Relaxed structures from a DFT study of a free-standing (001) film of 6 cation layers cut from β (C2/m) Ga2O3; indexed on a 12.2 × 3.0 × 5.8 Å cell, 2×1 cell, with 2 H2O taken up on each face per 37 Å² cell

They can include metastable forms, forms that only their symmetry keeps from distorting, and reference structures, such as a clean host or a free molecule. Many lattices were held, and may come from another functional. Learned potentials proposed many of the starting structures, and made any amorphous part.

A film (24 Ga, 8 H and 40 O atoms), relaxed in r2SCAN+rVV10:
72
Lattice="6.0842 0 0 1.521 6.1232 0 0 0 33" pbc="T T F"
H 0.982 1.435 7.002
H 4.024 1.435 7.002
O 1.765 1.559 7.553
O 4.807 1.559 7.553
H 2.907 3.073 8.005
H 5.949 3.073 8.005
O 3.022 3.786 8.654
O 6.064 3.786 8.654
Ga 1.535 0.774 9.186
Ga 4.577 0.774 9.186
O 1.537 5.919 9.469
O 4.579 5.919 9.469
Ga 1.511 4.022 9.82
Ga 4.553 4.022 9.82
O 1.523 2.13 10.506
O 4.565 2.13 10.506
O 3.049 4.199 11.208
O 6.092 4.199 11.208
Ga 3.048 2.303 11.9
Ga 6.09 2.303 11.9
O 3.047 0.396 12.237
O 6.089 0.396 12.237
Ga 3.047 5.522 12.528
Ga 6.089 5.522 12.528
O 1.527 2.677 13.059
O 4.569 2.677 13.059
O 3.047 5.043 14.3
O 6.089 5.043 14.3
Ga 1.526 2.199 14.833
Ga 4.568 2.199 14.833
O 3.047 1.199 15.12
O 6.089 1.199 15.12
Ga 1.526 5.415 15.456
Ga 4.568 5.415 15.456
O 1.525 3.526 16.149
O 4.567 3.526 16.149
O 3.046 5.586 16.851
O 6.089 5.586 16.851
Ga 3.046 3.697 17.544
Ga 6.088 3.698 17.544
O 3.046 1.789 17.881
O 6.088 1.789 17.881
Ga 1.525 0.79 18.168
Ga 4.567 0.79 18.168
O 1.525 4.068 18.701
O 4.567 4.068 18.701
O 1.525 0.309 19.941
O 4.567 0.309 19.941
Ga 1.524 3.587 20.472
Ga 4.567 3.587 20.471
O 3.046 2.59 20.763
O 6.088 2.59 20.763
Ga 3.047 0.682 21.101
Ga 6.089 0.682 21.101
O 1.523 4.91 21.792
O 4.565 4.91 21.792
O 1.528 0.855 22.494
O 4.57 0.855 22.494
Ga 3.062 5.085 23.18
Ga 6.104 5.085 23.18
O 3.036 3.189 23.532
O 6.078 3.189 23.531
Ga 1.517 2.211 23.814
Ga 4.559 2.211 23.814
O 1.551 5.321 24.346
O 4.593 5.321 24.346
H 1.667 6.033 24.995
H 4.71 6.033 24.995
O 1.287 1.424 25.447
O 4.329 1.424 25.448
H 2.071 1.545 25.998
H 5.113 1.545 25.998
